Relaxed point defects in BiSbO4 (P2/c)

Each is one defect in a periodic cell, named by the atoms that it adds and removes. Nearby atoms may have rearranged, and its site needn't be the most stable one. Unless it was free, the lattice is the bulk crystal's, which may come from another functional.

Sb in place of one O atom (Bi12O47Sb13, charge +1), loosely relaxed in r2SCAN:
72
Lattice="5.7484 -5.6665 -5.715 5.7484 5.6665 -5.715 4.3608 0 10.6734" pbc="T T T"
O 10.197 0.322 -8.488
Sb 11.199 -1.004 -7.31
Bi 8.429 1.714 -7.239
O 7.195 3.45 -6.456
O 6.434 0.804 -6.344
O 6.84 -2.017 -6.218
O 12.157 0.426 -6.153
O 10.019 -0.536 -5.706
O 9.663 2.206 -5.267
Sb 10.966 0.961 -4.588
Sb 5.755 -1.992 -4.516
Bi 8.442 3.984 -4.495
Bi 8.794 -1.746 -4.386
Sb 5.728 1.137 -4.385
Sb 5.686 -5.062 -4.326
O 6.916 -3.604 -3.82
O 7.073 2.453 -3.749
O 11.99 -0.384 -3.398
O 9.677 0.343 -3.124
O 6.73 5.089 -3.115
O 3.879 0.346 -2.905
O 9.604 -2.285 -2.482
O 9.422 3.452 -2.514
O 4.009 -2.287 -2.219
O 4.194 3.318 -2.21
Sb 10.801 -0.879 -1.839
Sb 5.428 -0.919 -1.654
Bi 8.027 1.748 -1.718
Bi 8.031 -4.015 -1.618
Bi 2.853 1.569 -1.514
O 12.032 -2.204 -1.134
O 6.69 -2.389 -0.924
O 6.69 3.364 -0.884
O 11.702 0.567 -0.753
O 14.709 -0.606 -0.505
O 9.495 -0.422 -0.384
O 1.072 0.355 -0.234
O 6.723 0.527 -0.073
O 4.337 -0.338 -0.035
O 9.229 2.356 0.099
O 9.168 -3.37 0.17
O 4.084 2.277 0.489
Bi 13.068 -1.757 0.82
Sb 10.435 0.996 0.77
Bi 7.771 -1.523 0.878
Bi 7.831 3.962 1.053
Sb 5.331 0.943 1.227
O 11.675 2.27 1.546
O 11.662 -3.439 1.664
O 6.424 -3.364 1.798
O 11.365 -0.432 1.92
O 6.423 2.383 1.976
O 9.048 0.482 2.162
O 6.247 -0.433 2.448
O 9.139 -5.216 2.483
O 9.013 -2.278 2.703
O 4.006 0.502 2.706
O 8.954 3.344 2.934
Sb 10.057 -0.784 3.371
Sb 10.161 4.671 3.626
Bi 7.557 -3.759 3.658
Bi 7.577 1.677 3.792
Sb 4.916 -0.88 3.906
O 6.115 -2.219 4.603
O 8.807 -0.756 4.911
O 5.911 0.469 5.164
O 3.625 -0.367 5.405
O 8.945 -3.537 5.702
O 8.701 2.352 5.67
Bi 7.099 -1.475 6.628
Sb 4.603 0.986 6.643
O 5.514 -0.505 7.729

Sb in place of one O atom (Bi12O47Sb13, charge +3), loosely relaxed in r2SCAN:
72
Lattice="5.7484 -5.6665 -5.715 5.7484 5.6665 -5.715 4.3608 0 10.6734" pbc="T T T"
O 10.126 0.171 -8.471
Sb 11.183 -1.069 -7.296
Bi 8.462 1.596 -7.263
O 7.194 3.287 -6.544
O 6.922 -2.306 -6.262
O 12.207 0.454 -6.208
O 6.813 0.523 -6.012
O 10.081 -0.518 -5.691
O 9.716 2.198 -5.368
Sb 11.03 0.974 -4.63
Bi 8.343 3.878 -4.587
Bi 8.684 -1.528 -4.355
Sb 5.708 -5.193 -4.319
Sb 5.782 -2.434 -4.251
Sb 5.687 0.979 -4.301
O 6.986 2.269 -3.743
O 12.027 -0.363 -3.393
O 6.747 -0.3 -3.104
O 9.73 0.408 -3.128
O 6.706 4.905 -3.102
O 4.504 0.595 -2.672
O 4.489 -2.152 -2.571
O 9.392 3.429 -2.588
O 9.574 -2.224 -2.503
O 4.076 3.316 -2.145
Sb 10.81 -0.868 -1.835
Bi 8.1 1.731 -1.76
Bi 8.069 -3.943 -1.621
Sb 5.49 -0.772 -1.55
Bi 2.751 1.633 -1.438
O 12.021 -2.23 -1.172
O 6.732 -2.16 -0.966
O 6.65 3.294 -0.862
O 11.724 0.52 -0.695
O 14.753 -0.669 -0.577
O 9.513 -0.463 -0.314
O 1.211 0.162 -0.275
O 6.477 0.512 -0.334
O 4.206 -0.409 -0.069
O 9.117 -3.411 0.17
O 9.205 2.264 0.189
O 3.822 2.236 0.533
Bi 13.091 -1.802 0.831
Sb 10.444 0.923 0.84
Bi 7.783 -1.552 1.001
Bi 7.82 3.947 0.996
Sb 5.168 0.968 1.159
O 11.701 2.235 1.522
O 11.649 -3.465 1.581
O 6.495 -3.345 1.746
O 6.387 2.318 1.836
O 11.477 -0.459 2.033
O 6.126 -0.427 2.294
O 9.222 0.463 2.419
O 9.202 -5.22 2.451
O 3.913 0.527 2.7
O 8.899 -2.17 2.936
O 8.934 3.332 2.904
Sb 10.234 -0.901 3.539
Sb 10.226 4.609 3.544
Bi 7.602 -3.945 3.643
Bi 7.523 1.724 3.717
Sb 4.847 -0.881 3.81
O 6.068 -2.248 4.459
O 5.887 0.421 5.056
O 3.575 -0.35 5.319
O 9.235 -0.716 5.433
O 8.542 -3.318 5.68
O 8.693 2.138 5.678
Bi 7.014 -1.671 6.335
Sb 4.631 0.92 6.589
O 5.562 -0.558 7.651

Sb in place of one O atom (Bi12O47Sb13, charge +5), loosely relaxed in r2SCAN:
72
Lattice="5.7484 -5.6665 -5.715 5.7484 5.6665 -5.715 4.3608 0 10.6734" pbc="T T T"
Sb 11.324 0.503 -10.086
O 10.152 0.336 -8.479
Sb 11.143 -1.027 -7.315
Bi 8.513 1.72 -7.283
O 7.1 3.349 -6.469
O 6.926 -2.259 -6.211
O 12.161 0.454 -6.243
O 6.854 0.513 -6.068
O 10.024 -0.464 -5.694
O 9.839 2.339 -5.406
Sb 11.018 1.006 -4.633
Sb 5.67 1.089 -4.561
Bi 8.297 3.862 -4.509
Bi 8.729 -1.503 -4.337
Sb 5.78 -2.17 -4.141
O 7.163 2.009 -3.825
O 6.812 -3.801 -3.672
O 12.04 -0.292 -3.357
O 6.498 4.794 -3.285
O 9.709 0.422 -3.134
O 5.068 0.464 -2.786
O 9.63 -2.233 -2.529
O 9.328 3.425 -2.518
O 4.327 -2.162 -2.422
O 4.01 3.385 -2.13
Sb 10.803 -0.844 -1.825
Bi 8.057 1.726 -1.664
Bi 8.112 -3.952 -1.616
Sb 5.333 -0.849 -1.348
Bi 2.63 1.78 -1.328
O 11.99 -2.223 -1.15
O 6.869 -1.968 -1.231
O 6.646 3.341 -0.914
O 11.722 0.538 -0.679
O 14.607 -0.578 -0.649
O 9.485 -0.398 -0.334
O 6.38 0.484 -0.25
O 1.038 0.325 -0.235
O 4.029 -0.297 -0.026
O 9.188 -3.306 0.231
O 9.194 2.322 0.176
O 3.852 2.34 0.539
Bi 13.009 -1.739 0.821
Sb 10.437 0.978 0.831
Bi 7.856 -1.53 1.009
Bi 7.8 4.011 0.988
Sb 5.129 1.021 1.229
O 11.697 2.293 1.519
O 11.661 -3.411 1.642
O 6.543 -3.353 1.729
O 6.374 2.363 1.847
O 11.463 -0.402 2.024
O 6.09 -0.401 2.342
O 9.177 0.458 2.347
O 9.18 -5.215 2.43
O 3.853 0.516 2.714
O 8.925 -2.191 2.895
O 8.923 3.35 2.863
Sb 10.209 -0.877 3.498
Bi 7.587 -3.955 3.607
Sb 10.165 4.652 3.551
Bi 7.499 1.747 3.693
Sb 4.82 -0.885 3.839
O 6.035 -2.255 4.494
O 5.923 0.387 5.133
O 9.045 -0.492 5.171
O 3.59 -0.306 5.358
O 8.679 2.3 5.667
O 8.905 -3.494 5.764
Bi 6.937 -1.583 6.339
Sb 4.638 0.993 6.612
O 5.597 -0.492 7.697

Sb in place of one O atom (Bi12O47Sb13, charge -1), loosely relaxed in r2SCAN:
72
Lattice="5.7484 -5.6665 -5.715 5.7484 5.6665 -5.715 4.3608 0 10.6734" pbc="T T T"
O 10.084 0.391 -8.589
Sb 11.146 -0.881 -7.378
Bi 8.407 1.675 -7.192
O 6.834 -1.981 -6.38
O 7.198 3.497 -6.447
O 6.455 0.821 -6.229
O 12.182 0.41 -6.111
O 9.851 -0.199 -5.954
O 9.541 2.246 -5.21
Sb 10.905 1.025 -4.602
Bi 9.561 -1.998 -4.481
Bi 8.392 4.054 -4.494
Sb 5.543 -4.901 -4.418
Sb 6.664 -1.74 -4.388
Sb 5.637 1.167 -4.368
O 6.916 -3.644 -3.802
O 7.045 2.473 -3.782
O 11.915 -0.384 -3.418
O 6.608 5.179 -3.197
O 9.672 0.444 -3.055
O 3.873 0.245 -2.587
O 9.416 3.432 -2.528
O 9.481 -2.243 -2.291
O 4.078 -2.397 -2.2
O 4.127 3.409 -2.185
Sb 10.739 -0.805 -1.793
Bi 7.984 1.769 -1.764
Bi 8.064 -4.066 -1.639
Sb 5.434 -1.038 -1.649
Bi 2.694 1.664 -1.569
O 12 -2.119 -1.146
O 6.712 -2.523 -0.949
O 6.607 3.425 -0.936
O 11.688 0.591 -0.691
O 14.677 -0.566 -0.582
O 9.481 -0.388 -0.311
O 1.014 0.434 -0.288
O 6.815 0.505 -0.107
O 9.191 2.366 0.082
O 9.113 -3.476 0.218
O 4.693 -0.874 0.202
O 3.946 1.659 0.373
Bi 13.012 -1.645 0.795
Sb 10.406 1.041 0.827
Bi 7.772 -1.632 0.866
Bi 7.778 3.944 1.031
Sb 5.426 0.702 1.214
O 11.641 -3.421 1.506
O 11.682 2.293 1.558
O 6.37 -3.333 1.81
O 6.245 2.341 1.912
O 11.277 -0.404 1.985
O 9.011 0.564 2.208
O 9.175 -5.221 2.45
O 6.374 -0.491 2.533
O 4.08 0.39 2.71
O 8.902 -2.226 2.788
O 8.97 3.361 2.895
Sb 9.94 -0.723 3.465
Sb 10.187 4.691 3.559
Bi 7.583 -3.813 3.72
Bi 7.527 1.666 3.821
Sb 4.954 -0.958 3.929
O 6.163 -2.264 4.651
O 8.608 -0.312 4.853
O 5.855 0.502 5.062
O 3.648 -0.475 5.432
O 8.838 -3.409 5.633
O 8.607 2.401 5.709
Bi 7.401 -1.582 6.61
Sb 4.635 0.901 6.604
O 5.596 -0.53 7.668

Sb in place of one O atom (Bi12O47Sb13, charge -3), loosely relaxed in r2SCAN:
72
Lattice="5.7484 -5.6665 -5.715 5.7484 5.6665 -5.715 4.3608 0 10.6734" pbc="T T T"
O 10.056 0.345 -8.558
Sb 11.21 -0.842 -7.377
Bi 8.346 1.613 -7.159
O 7.158 3.496 -6.443
O 6.76 -1.899 -6.194
O 6.365 0.864 -6.174
O 12.116 0.53 -6.137
O 9.862 -0.336 -5.899
O 9.356 2.14 -5.137
Sb 10.802 0.969 -4.608
Bi 9.841 -2.3 -4.467
Bi 8.308 4.097 -4.497
Sb 5.519 -4.531 -4.383
Sb 5.569 1.208 -4.338
Sb 6.89 -1.569 -4.173
O 7.924 -3.33 -4.071
O 6.931 2.564 -3.753
O 11.773 -0.534 -3.551
O 6.809 5.286 -2.991
O 9.777 0.604 -2.837
O 3.59 0.179 -2.47
O 9.336 3.46 -2.546
O 9.636 -2.254 -2.289
O 4.306 3.412 -2.33
O 4.004 -2.457 -2.172
Bi 8.071 -4.101 -1.814
Sb 10.772 -0.796 -1.752
Bi 7.943 1.778 -1.763
Sb 5.268 -1.004 -1.706
Bi 2.624 1.784 -1.514
O 6.841 -2.408 -1.262
O 12.131 -2.034 -1.154
O 6.595 3.44 -0.81
O 11.7 0.581 -0.629
O 14.798 -0.463 -0.505
O 1.063 0.523 -0.549
O 9.558 -0.514 -0.201
O 7.03 0.388 -0.023
O 4.322 1.508 0.045
O 9.189 2.312 0.086
O 9.094 -3.505 0.153
O 4.829 -1.088 0.271
Bi 7.758 -1.757 0.738
Bi 13.183 -1.491 0.821
Sb 10.377 0.983 0.891
Bi 7.866 3.971 1.031
Sb 5.545 0.547 1.168
O 11.594 -3.491 1.552
O 11.615 2.26 1.617
O 6.245 -3.34 1.708
O 6.199 2.275 1.896
O 11.266 -0.411 2.102
O 8.99 0.572 2.271
O 9.068 -5.241 2.413
O 6.401 -0.556 2.583
O 4.098 0.38 2.602
O 8.885 -2.235 2.811
O 8.927 3.375 2.976
Sb 9.879 -0.732 3.544
Sb 10.174 4.729 3.562
Bi 7.461 -3.778 3.667
Sb 4.898 -0.946 3.895
Bi 7.477 1.711 3.853
O 6.043 -2.275 4.66
O 8.524 -0.297 4.898
O 5.758 0.534 5.014
O 3.567 -0.47 5.362
O 8.343 -3.418 5.611
O 8.565 2.447 5.706
Bi 7.315 -1.628 6.582
Sb 4.58 0.887 6.601
O 5.374 -0.699 7.514

Sb in place of one O atom (Bi12O47Sb13, charge +2, atomic moments summing to 0.8 μB), loosely relaxed in r2SCAN:
72
Lattice="5.7484 -5.6665 -5.715 5.7484 5.6665 -5.715 4.3608 0 10.6734" pbc="T T T"
O 10.183 0.332 -8.488
Sb 11.192 -0.99 -7.303
Bi 8.432 1.703 -7.222
O 7.2 3.445 -6.46
O 6.43 0.8 -6.332
O 6.838 -2.032 -6.192
O 12.148 0.462 -6.172
O 10.028 -0.522 -5.689
O 9.678 2.23 -5.274
Sb 10.973 0.978 -4.591
Sb 5.767 -2.006 -4.456
Bi 8.396 3.986 -4.484
Bi 8.793 -1.695 -4.362
Sb 5.74 1.129 -4.38
Sb 5.666 -5.068 -4.328
O 6.92 -3.632 -3.824
O 7.061 2.437 -3.731
O 12.002 -0.362 -3.397
O 9.682 0.355 -3.124
O 6.709 5.085 -3.113
O 4.101 0.387 -2.638
O 9.641 -2.287 -2.499
O 9.434 3.455 -2.521
O 4.015 -2.303 -2.232
O 4.151 3.359 -2.182
Sb 10.814 -0.871 -1.839
Bi 8.046 -4.015 -1.652
Bi 8.052 1.772 -1.73
Sb 5.303 -0.917 -1.564
Bi 2.815 1.645 -1.444
O 12.047 -2.206 -1.157
O 6.718 -2.277 -1.026
O 6.699 3.383 -0.89
O 11.707 0.562 -0.739
O 14.711 -0.613 -0.522
O 9.493 -0.427 -0.387
O 6.535 0.488 -0.279
O 1.069 0.357 -0.233
O 4.257 -0.39 0.043
O 9.222 2.342 0.121
O 9.168 -3.365 0.162
O 4.051 2.283 0.496
Bi 13.067 -1.751 0.822
Sb 10.429 0.974 0.779
Bi 7.801 -1.55 0.873
Bi 7.84 3.977 1.036
Sb 5.298 0.941 1.21
O 11.683 2.259 1.537
O 11.693 -3.451 1.638
O 6.463 -3.358 1.773
O 11.365 -0.437 1.942
O 6.472 2.33 1.897
O 9.044 0.459 2.174
O 6.226 -0.441 2.393
O 9.159 -5.212 2.466
O 9.002 -2.277 2.701
O 4.003 0.529 2.722
O 8.968 3.348 2.924
Sb 10.059 -0.799 3.398
Bi 7.59 -3.807 3.632
Sb 10.18 4.675 3.612
Bi 7.589 1.702 3.78
Sb 4.918 -0.87 3.884
O 6.113 -2.226 4.584
O 8.83 -0.799 4.964
O 5.928 0.45 5.145
O 3.63 -0.356 5.388
O 8.931 -3.523 5.722
O 8.671 2.308 5.714
Bi 7.033 -1.565 6.55
Sb 4.622 0.988 6.625
O 5.548 -0.493 7.718

Sb in place of one O atom (Bi12O47Sb13, charge +4, atomic moments summing to 0.8 μB), relaxed in r2SCAN:
72
Lattice="5.7484 -5.6665 -5.715 5.7484 5.6665 -5.715 4.3608 0 10.6734" pbc="T T T"
Sb 11.322 0.504 -10.078
O 10.107 0.231 -8.484
Sb 11.188 -1.034 -7.314
Bi 8.413 1.6 -7.213
O 7.224 3.367 -6.532
O 6.921 -2.243 -6.193
O 12.2 0.466 -6.213
O 6.708 0.578 -6.037
O 10.062 -0.482 -5.721
O 9.703 2.226 -5.358
Sb 11.018 0.99 -4.637
Bi 8.337 3.91 -4.55
Bi 8.755 -1.563 -4.366
Sb 5.661 0.985 -4.297
Sb 5.835 -2.376 -4.232
O 6.971 2.254 -3.728
O 12.032 -0.344 -3.391
O 6.678 -0.438 -3.213
O 9.722 0.393 -3.141
O 6.674 4.996 -3.147
O 4.509 -2.138 -2.604
O 4.546 0.622 -2.624
O 9.399 3.421 -2.577
O 9.605 -2.246 -2.502
O 4.064 3.357 -2.142
Sb 10.815 -0.869 -1.838
Bi 8.114 1.74 -1.747
Bi 8.086 -3.958 -1.628
Sb 5.486 -0.791 -1.529
Bi 2.793 1.642 -1.433
O 12.018 -2.24 -1.176
O 6.741 -2.168 -0.976
O 6.675 3.332 -0.901
O 11.728 0.512 -0.683
O 14.703 -0.698 -0.599
O 9.512 -0.464 -0.326
O 6.489 0.494 -0.341
O 1.108 0.276 -0.242
O 4.2 -0.417 -0.057
O 9.134 -3.417 0.17
O 9.21 2.269 0.181
O 3.881 2.232 0.51
Bi 13.042 -1.816 0.827
Sb 10.433 0.913 0.84
Bi 7.807 -1.565 0.993
Bi 7.825 3.959 0.989
Sb 5.195 0.95 1.167
O 11.641 -3.451 1.608
O 11.677 2.224 1.551
O 6.491 -3.341 1.745
O 6.406 2.316 1.819
O 11.465 -0.458 2.049
O 6.153 -0.439 2.303
O 9.206 -5.246 2.422
O 9.188 0.437 2.394
O 3.935 0.51 2.7
O 8.896 -2.193 2.95
O 8.966 3.321 2.887
Sb 10.209 -0.904 3.535
Sb 10.217 4.633 3.541
Bi 7.578 -3.966 3.614
Bi 7.533 1.73 3.7
Sb 4.873 -0.897 3.815
O 6.078 -2.281 4.468
O 5.936 0.375 5.086
O 3.603 -0.356 5.319
O 9.231 -0.787 5.473
O 8.689 -3.485 5.697
O 8.64 2.108 5.702
Bi 6.984 -1.706 6.368
Sb 4.653 0.922 6.582
O 5.619 -0.527 7.677

Sb in place of one O atom (Bi12O47Sb13, charge -2, atomic moments summing to 0.6 μB), loosely relaxed in r2SCAN:
72
Lattice="5.7484 -5.6665 -5.715 5.7484 5.6665 -5.715 4.3608 0 10.6734" pbc="T T T"
O 10.023 0.347 -8.568
Sb 11.192 -0.814 -7.38
Bi 8.324 1.602 -7.152
O 7.153 3.517 -6.445
O 6.712 -1.91 -6.152
O 12.072 0.582 -6.175
O 6.351 0.863 -6.145
O 9.829 -0.338 -5.876
O 9.331 2.146 -5.135
Sb 10.783 0.978 -4.611
Bi 10.066 -2.353 -4.524
Bi 8.294 4.103 -4.509
Sb 5.495 -4.524 -4.365
Sb 5.559 1.24 -4.32
O 8.047 -3.263 -4.151
Sb 6.997 -1.578 -4.196
O 6.927 2.586 -3.749
O 11.761 -0.536 -3.562
O 6.778 5.312 -3.021
O 9.753 0.611 -2.838
O 9.325 3.481 -2.54
O 9.637 -2.227 -2.365
O 3.547 0.12 -2.366
O 4.292 3.423 -2.312
O 4.023 -2.522 -2.22
Bi 8.093 -4.086 -1.861
Sb 10.761 -0.786 -1.757
Bi 7.953 1.825 -1.756
Sb 5.222 -1.047 -1.706
Bi 2.625 1.781 -1.47
O 6.888 -2.382 -1.326
O 12.109 -2.039 -1.159
O 6.578 3.483 -0.785
O 11.69 0.579 -0.619
O 14.773 -0.432 -0.486
O 1.032 0.553 -0.509
O 9.556 -0.532 -0.193
O 7.003 0.326 -0.112
O 4.371 1.447 0.037
O 9.128 -3.496 0.101
O 9.173 2.309 0.103
O 4.838 -1.152 0.258
Bi 7.777 -1.798 0.714
Bi 13.149 -1.492 0.842
Sb 10.364 0.969 0.9
Bi 7.918 4.011 1.036
Sb 5.583 0.467 1.157
O 11.611 -3.496 1.577
O 11.596 2.254 1.622
O 6.252 -3.357 1.707
O 6.24 2.217 1.862
O 11.251 -0.411 2.136
O 8.97 0.574 2.279
O 9.051 -5.222 2.405
O 6.42 -0.6 2.59
O 4.132 0.38 2.593
O 8.888 -2.238 2.807
O 8.915 3.396 2.996
Sb 9.849 -0.727 3.561
Sb 10.158 4.753 3.586
Bi 7.458 -3.776 3.674
Sb 4.904 -0.944 3.901
Bi 7.475 1.734 3.873
O 6.021 -2.287 4.675
O 8.54 -0.321 4.96
O 5.775 0.52 5.032
O 3.568 -0.452 5.359
O 8.371 -3.371 5.607
O 8.563 2.473 5.707
Bi 7.251 -1.642 6.589
Sb 4.588 0.902 6.606
O 5.344 -0.692 7.533

Sb in place of one Bi atom (Bi11O48Sb13, charge +2), loosely relaxed in r2SCAN:
72
Lattice="5.7484 -5.6665 -5.715 5.7484 5.6665 -5.715 4.3608 0 10.6734" pbc="T T T"
O 10.133 0.471 -8.556
Sb 11.121 -0.902 -7.411
Bi 8.508 1.782 -7.244
O 7.175 3.507 -6.459
O 7.322 -2.095 -6.237
O 11.792 0.493 -6.186
O 6.771 0.661 -6.162
O 9.597 -0.584 -5.349
O 9.601 2.27 -5.206
Sb 8.275 -1.853 -4.475
Sb 5.765 0.912 -4.457
Sb 10.784 0.914 -4.491
Bi 8.274 3.961 -4.477
Sb 5.658 -4.706 -4.39
O 7.053 -3.361 -3.766
O 6.951 2.266 -3.743
O 6.952 -0.585 -3.603
O 11.832 -0.508 -3.447
O 6.663 5.317 -3.176
O 4.755 0.489 -2.764
O 9.775 0.658 -2.789
O 9.23 -2.095 -2.714
O 9.373 3.51 -2.494
O 4.184 -2.172 -2.273
O 4.056 3.487 -2.258
Sb 10.651 -0.904 -1.859
Bi 8.009 -3.981 -1.72
Bi 8.044 1.783 -1.706
Sb 5.43 -0.903 -1.536
Bi 2.793 1.686 -1.518
O 11.837 -2.299 -1.225
O 6.746 -2.181 -0.977
O 6.616 3.494 -0.959
O 11.711 0.412 -0.667
O 14.819 -0.478 -0.532
O 6.416 0.474 -0.397
O 9.455 -0.503 -0.283
O 1.085 0.603 -0.292
O 4.143 -0.353 -0.052
O 9.21 -3.391 0.134
O 9.189 2.247 0.213
O 3.749 2.307 0.53
Bi 13.065 -1.702 0.688
Sb 10.458 0.908 0.861
Bi 7.848 -1.701 1.036
Bi 7.792 3.983 1.033
Sb 5.145 0.963 1.157
O 11.728 2.245 1.509
O 11.703 -3.391 1.586
O 6.459 -3.501 1.74
O 6.417 2.273 1.771
O 11.465 -0.497 2.011
O 6.098 -0.475 2.257
O 9.198 -5.204 2.394
O 9.2 0.409 2.383
O 3.968 0.601 2.77
O 9.077 -2.297 2.945
O 8.931 3.456 2.956
Sb 10.263 -0.903 3.58
Sb 10.231 4.791 3.567
Bi 7.555 -3.962 3.71
Bi 7.61 1.702 3.728
Sb 4.934 -0.877 3.867
O 6.233 -2.211 4.481
O 5.964 0.466 5.038
O 9.079 -0.507 5.167
O 3.699 -0.419 5.421
O 8.751 -3.392 5.668
O 8.704 2.166 5.702
Bi 7.373 -1.685 6.407
Sb 4.708 0.949 6.576
O 5.722 -0.414 7.734

Sb in place of one Bi atom (Bi11O48Sb13, charge +1, atomic moments summing to 0.9 μB), loosely relaxed in r2SCAN:
72
Lattice="5.7484 -5.6665 -5.715 5.7484 5.6665 -5.715 4.3608 0 10.6734" pbc="T T T"
O 10.145 0.496 -8.494
Sb 11.097 -0.892 -7.319
Bi 8.499 1.771 -7.216
O 7.152 3.488 -6.436
O 7.24 -2.146 -6.299
O 12.017 0.531 -6.198
O 6.804 0.592 -6.026
O 9.875 -0.545 -5.627
O 9.625 2.26 -5.234
Sb 10.875 0.934 -4.561
Sb 8.276 -1.895 -4.476
Bi 8.276 3.977 -4.476
Sb 5.646 -4.733 -4.354
Sb 5.675 0.935 -4.39
O 7.018 -3.393 -3.744
O 6.927 2.257 -3.717
O 11.882 -0.475 -3.453
O 6.674 -0.546 -3.327
O 6.627 5.261 -3.169
O 9.744 0.589 -2.926
O 4.534 0.531 -2.752
O 9.312 -2.146 -2.65
O 9.396 3.49 -2.516
O 4.164 -2.187 -2.277
O 4.078 3.467 -2.273
Sb 10.665 -0.886 -1.88
Bi 8.018 -3.975 -1.693
Bi 8.054 1.773 -1.734
Sb 5.456 -0.892 -1.632
Bi 2.786 1.692 -1.544
O 11.882 -2.252 -1.229
O 6.726 -2.2 -0.964
O 6.638 3.477 -0.958
O 11.687 0.465 -0.699
O 14.778 -0.467 -0.531
O 6.407 0.497 -0.459
O 9.463 -0.478 -0.296
O 1.086 0.545 -0.244
O 4.18 -0.407 -0.063
O 9.201 -3.402 0.172
O 9.185 2.249 0.213
O 3.786 2.274 0.507
Bi 13.079 -1.694 0.711
Sb 10.456 0.92 0.863
Bi 7.832 -1.696 1.012
Bi 7.802 3.97 1.001
Sb 5.16 0.934 1.119
O 11.728 2.248 1.511
O 11.711 -3.401 1.552
O 6.468 -3.446 1.761
O 6.416 2.261 1.755
O 11.453 -0.475 2.024
O 6.137 -0.466 2.256
O 9.217 -5.183 2.418
O 9.222 0.461 2.419
O 3.97 0.545 2.722
O 9.033 -2.253 2.95
O 8.934 3.461 2.95
Sb 10.247 -0.885 3.604
Sb 10.221 4.785 3.584
Bi 7.574 -3.937 3.719
Bi 7.589 1.729 3.719
Sb 4.942 -0.883 3.853
O 6.23 -2.207 4.487
O 5.944 0.486 5.017
O 9.028 -0.474 5.176
O 3.709 -0.435 5.419
O 8.75 -3.405 5.683
O 8.696 2.223 5.679
Bi 7.36 -1.699 6.437
Sb 4.708 0.937 6.577
O 5.711 -0.431 7.738
